Relaxed surfaces of Y2PtMgW2O12 (P21)

Miller indices refer to the conventional cell with roughly a = 5.2 Å, b = 7.4 Å, c = 11.1 Å, beta = 90.4°. A slab's termination, or an adsorbate's site, needn't be the most stable one. Unless it was free, the lattice is the bulk crystal's, which may come from another functional.

A (103) slab (6 Mg, 72 O, 6 Pt, 12 W and 12 Y atoms), relaxed in r2SCAN with the first 34 atoms held:
108
Lattice="7.3673 0 0 0 19.0844 0 0 0 24.3624" pbc="T T F"
O 0.866 2.381 6.508
O 6.673 10.618 6.556
O 4.136 18.558 6.936
O 3.848 5.248 7.05
O 7.035 5.255 7.014
O 1.888 17.15 6.991
O 5.131 7.652 7.102
Y 1.542 4.324 7.314
O 1.877 6.847 7.315
O 7.092 18.853 7.301
O 3.505 15.07 7.433
O 0.212 14.928 7.481
O 5.685 2.061 7.645
Mg 7.172 7.116 7.557
Pt 0.023 16.917 7.564
W 3.573 17.045 7.665
W 3.658 6.92 7.799
O 1.756 11.168 7.829
Y 1.869 13.592 7.814
O 5.483 16.498 7.844
W 0.162 1.429 7.903
Mg 3.939 1.163 8.008
W 7.198 10.546 8.185
Y 5.627 4.176 8.266
O 1.948 0.897 8.355
Y 5.566 14.382 8.376
Pt 3.586 10.641 8.482
O 7.015 12.53 8.55
O 0.373 8.852 8.554
O 3.949 12.63 8.574
O 3.137 8.705 8.661
O 0.359 3.323 8.831
O 3.341 3.362 8.88
O 5.474 10.229 9.005
O 4.091 6.193 9.43
O 0.666 17.102 9.391
O 3.294 17.412 9.371
O 6.821 6.292 9.496
O 7.152 0.952 9.824
O 4.082 1.068 10.04
O 1.843 13.2 9.997
O 4.138 14.626 10.268
O 6.817 14.691 10.332
Y 1.904 0.019 10.415
O 0.288 10.781 10.372
O 3.364 10.902 10.392
O 5.458 3.397 10.46
Y 1.835 9.101 10.519
Pt 7.348 12.769 10.511
W 3.659 2.867 10.619
Mg 0.058 2.763 10.706
W 3.634 12.975 10.681
O 5.665 16.999 10.78
O 1.751 6.84 10.86
O 5.434 12.362 11.003
O 1.981 2.204 11.082
W 7.318 6.226 11.182
W 7.342 16.336 11.244
Mg 3.741 16.44 11.157
Y 5.518 10.101 11.343
Y 5.588 0.099 11.449
Pt 3.665 6.433 11.351
O 1.774 15.806 11.403
O 3.133 4.511 11.531
O 7.049 8.3 11.472
O 3.972 8.422 11.491
O 0.455 4.576 11.596
O 0.398 18.135 11.824
O 5.527 6.003 11.866
O 3.469 18.251 12.039
O 3.136 12.91 12.367
O 0.407 13.009 12.432
O 6.979 1.79 12.492
O 4.35 2.099 12.471
O 1.791 8.974 12.858
O 7.022 15.838 12.981
O 4.042 15.881 13.031
O 6.819 10.496 13.203
O 0.267 6.572 13.29
O 3.332 6.672 13.312
O 4.056 10.35 13.308
Pt 7.27 8.56 13.381
Y 1.883 4.821 13.489
O 5.632 18.307 13.509
Y 1.943 15.027 13.598
W 3.514 8.657 13.678
Mg 0.257 18.043 13.856
O 1.8 2.704 14.018
Y 5.554 5.607 14.05
O 5.441 8.035 14.033
W 3.847 17.773 13.96
W 7.341 12.282 14.063
W 7.257 2.158 14.198
O 2.001 17.141 14.218
Pt 3.707 2.284 14.298
Mg 3.489 12.086 14.307
O 7.189 4.132 14.43
O 3.896 4.273 14.38
O 5.56 12.357 14.546
Y 5.226 14.878 14.548
O 3.408 0.35 14.562
O 1.448 11.55 14.758
O 3.351 13.948 14.847
O 0.165 13.953 14.813
O 0.453 0.646 14.929
O 5.572 2.051 14.871
O 2.99 8.583 15.306
O 4.55 16.821 15.355
